Relaxed structures from a DFT study of the etch step (*O)3Si(NH2) + HF(g) + H2O(g) → (*O)2SiF(NH2) + *OH + H2O(g) (HF breaking the Si-O back bond, with H2O as the proton's relay) on α-cristobalite SiO2(101) with 4.9 single silanols per nm²

They can include metastable forms, forms that only their symmetry keeps from distorting, and reference structures, such as a clean host or a free molecule. Many lattices were held, and may come from another functional. Learned potentials proposed many of the starting structures, and made any amorphous part.

A slab (1 F, 18 H, 1 N, 63 O and 32 Si atoms), relaxed in r2SCAN+rVV10 with the first 40 atoms held:
115
Lattice="12.8567 0 0 -2.0524 12.6918 0 0 0 22.5" pbc="T T F"
H 7.08 2.814 6
H 3.353 5.987 6
H -0.375 9.16 6
H 8.755 12.333 6
H 1.73 0.184 6.474
H 10.859 3.357 6.474
H 7.132 6.53 6.474
H 3.405 9.703 6.474
O 5.86 1.102 7.332
O 2.133 4.275 7.332
O 11.262 7.448 7.332
O 7.535 10.621 7.332
Si 6.589 2.542 7.355
Si 2.862 5.715 7.355
Si -0.866 8.888 7.355
Si 8.264 12.061 7.355
Si 2.254 0.295 7.843
O 9.267 0.518 7.774
Si 11.383 3.467 7.843
O 5.539 3.691 7.774
Si 7.656 6.64 7.843
O 1.812 6.864 7.774
Si 3.929 9.813 7.843
O 10.941 10.037 7.774
O 0 2.816 7.898
O 9.129 5.989 7.898
O 5.402 9.162 7.898
O 1.675 12.335 7.898
Si 5.232 0.017 8.345
O 2.383 1.84 8.29
Si 1.505 3.19 8.345
O 11.512 5.013 8.29
Si 10.634 6.363 8.345
O 7.785 8.186 8.29
Si 6.907 9.536 8.345
O 4.058 11.358 8.29
O 7.806 2.577 8.414
O 4.078 5.75 8.414
O 0.351 8.923 8.414
O 9.481 12.096 8.414
Si 5.381 4.895 8.849
Si 9.102 1.717 8.854
O 10.407 2.669 8.868
O 6.68 5.851 8.863
Si 1.65 8.067 8.861
O 2.955 9.021 8.863
Si 10.776 11.238 8.852
O -0.771 12.187 8.866
O 5.294 0.611 9.846
O 1.528 3.808 9.838
O 10.66 7.031 9.811
O 6.97 10.169 9.819
O 8.869 1.122 10.348
O 5.207 4.312 10.343
O 10.526 10.691 10.348
O 1.457 7.532 10.375
H 5.334 11.938 10.849
O -0.001 2.18 11.236
O 9.111 5.451 11.206
Si 9.959 6.83 11.245
Si 6.242 9.967 11.244
Si 4.59 0.468 11.293
Si 0.83 3.571 11.271
O 5.443 8.561 11.277
O 5.186 11.186 11.438
O 1.757 11.747 11.363
O 3.531 1.688 11.483
O -0.157 4.809 11.585
O 8.975 8.065 11.566
Si 9.355 1.444 11.872
Si 5.669 4.561 11.876
Si 1.904 7.739 11.925
Si 11.026 10.895 11.875
O -0.357 10.269 12.021
O 10.794 0.758 12.126
O 9.565 3.031 12.093
O 7.135 3.947 12.161
O 5.766 6.129 12.227
O 3.379 7.131 12.163
Si 8.685 4.364 12.336
O -1.71 12.462 12.276
O 5.701 0.654 12.431
Si 12.34 1.135 12.37
O 1.96 3.53 12.438
O 11.118 6.794 12.374
Si 4.93 7.502 12.401
O 1.987 9.294 12.354
O 7.378 10.01 12.393
Si 1.158 10.675 12.429
Si 3.357 2.753 12.695
Si -0.419 5.927 12.731
Si 8.703 9.151 12.742
O 4.588 3.792 12.804
O 0.85 6.921 12.845
O 8.275 0.843 12.888
O 9.981 10.14 12.853
Si 6.857 0.428 13.543
O 12.531 1.836 13.834
O 8.957 4.992 13.812
O 5.14 8.14 13.877
H 4.861 10.762 13.912
O 1.253 11.278 13.93
H 1.105 12.224 14.045
O 3.221 1.938 14.11
H 9.879 4.973 14.115
O -0.799 5.187 14.135
O 8.346 8.396 14.138
H 6.051 8.225 14.192
H 0.502 1.656 14.293
H -0.427 4.31 14.288
H 8.761 7.544 14.317
N 4.826 11.662 14.364
F 6.503 1.514 14.66
H 3.995 1.994 14.683
H 4.404 11.601 15.277

A slab (1 F, 18 H, 1 N, 63 O and 32 Si atoms), relaxed in r2SCAN+rVV10 with the first 40 atoms held:
115
Lattice="12.8567 0 0 -2.0524 12.6918 0 0 0 22.5" pbc="T T F"
H 7.08 2.814 6
H 3.353 5.987 6
H -0.375 9.16 6
H 8.755 12.333 6
H 1.73 0.184 6.474
H 10.859 3.357 6.474
H 7.132 6.53 6.474
H 3.405 9.703 6.474
O 5.86 1.102 7.332
O 2.133 4.275 7.332
O 11.262 7.448 7.332
O 7.535 10.621 7.332
Si 6.589 2.542 7.355
Si 2.862 5.715 7.355
Si -0.866 8.888 7.355
Si 8.264 12.061 7.355
Si 2.254 0.295 7.843
O 9.267 0.518 7.774
Si 11.383 3.467 7.843
O 5.539 3.691 7.774
Si 7.656 6.64 7.843
O 1.812 6.864 7.774
Si 3.929 9.813 7.843
O 10.941 10.037 7.774
O 0 2.816 7.898
O 9.129 5.989 7.898
O 5.402 9.162 7.898
O 1.675 12.335 7.898
Si 5.232 0.017 8.345
O 2.383 1.84 8.29
Si 1.505 3.19 8.345
O 11.512 5.013 8.29
Si 10.634 6.363 8.345
O 7.785 8.186 8.29
Si 6.907 9.536 8.345
O 4.058 11.358 8.29
O 7.806 2.577 8.414
O 4.078 5.75 8.414
O 0.351 8.923 8.414
O 9.481 12.096 8.414
O 10.41 2.669 8.848
Si 9.107 1.716 8.856
Si 5.375 4.887 8.854
O 6.676 5.845 8.862
Si 1.65 8.064 8.854
O 2.956 9.018 8.87
Si 10.771 11.24 8.851
O -0.771 12.181 8.866
O 1.594 3.887 9.793
O 10.716 7.053 9.799
O 6.852 10.155 9.845
O 5.279 0.568 9.87
O 5.171 4.275 10.338
O 10.467 10.719 10.349
O 8.977 1.159 10.37
O 1.46 7.49 10.357
O 1.637 11.568 11.145
O 0.251 2.169 11.188
Si 0.98 3.61 11.247
O 8.981 5.67 11.176
Si 10.005 6.91 11.23
Si 4.552 0.245 11.272
O 5.624 8.298 11.253
Si 6.235 9.798 11.29
O 3.572 1.482 11.606
O -0.08 4.77 11.599
O 9.15 8.231 11.552
O 9.813 3.293 11.725
O 5.059 10.826 11.729
Si 9.576 1.689 11.79
Si 5.72 4.385 11.861
Si 1.909 7.682 11.9
Si 10.984 10.921 11.866
O 7.242 3.876 11.975
O -0.469 10.138 11.98
O 10.97 0.93 12.106
Si 8.745 4.424 12.184
O 3.402 7.13 12.153
O -1.6 12.469 12.235
Si 12.537 1.191 12.35
O 2.176 3.625 12.34
O 5.721 5.919 12.344
O 1.934 9.246 12.322
Si 1.032 10.598 12.309
O 11.145 6.732 12.366
Si 4.981 7.338 12.402
O 7.379 9.97 12.415
O 5.619 0.072 12.501
Si 3.401 2.635 12.729
Si -0.391 5.874 12.736
O 4.763 3.497 12.821
Si 8.752 9.206 12.773
O 0.876 6.877 12.851
O 9.93 10.3 12.926
O 8.533 1.508 12.991
Si 4.469 11.537 13.048
H 8.517 0.721 13.541
O 8.984 4.909 13.719
O 1.093 11.371 13.737
O -0.062 1.895 13.799
O 5.198 8.011 13.866
H 3.353 9.645 13.882
H 9.895 4.855 14.043
F 5.646 12.055 13.997
H 0.855 1.861 14.121
O 2.958 1.924 14.131
O -0.763 5.131 14.138
O 8.415 8.381 14.135
H 3.154 0.978 14.197
H 6.113 8.073 14.175
N 3.638 10.567 14.189
H 1.957 11.191 14.19
H -0.413 4.239 14.266
H 8.904 7.572 14.324
H 4.17 10.453 15.043
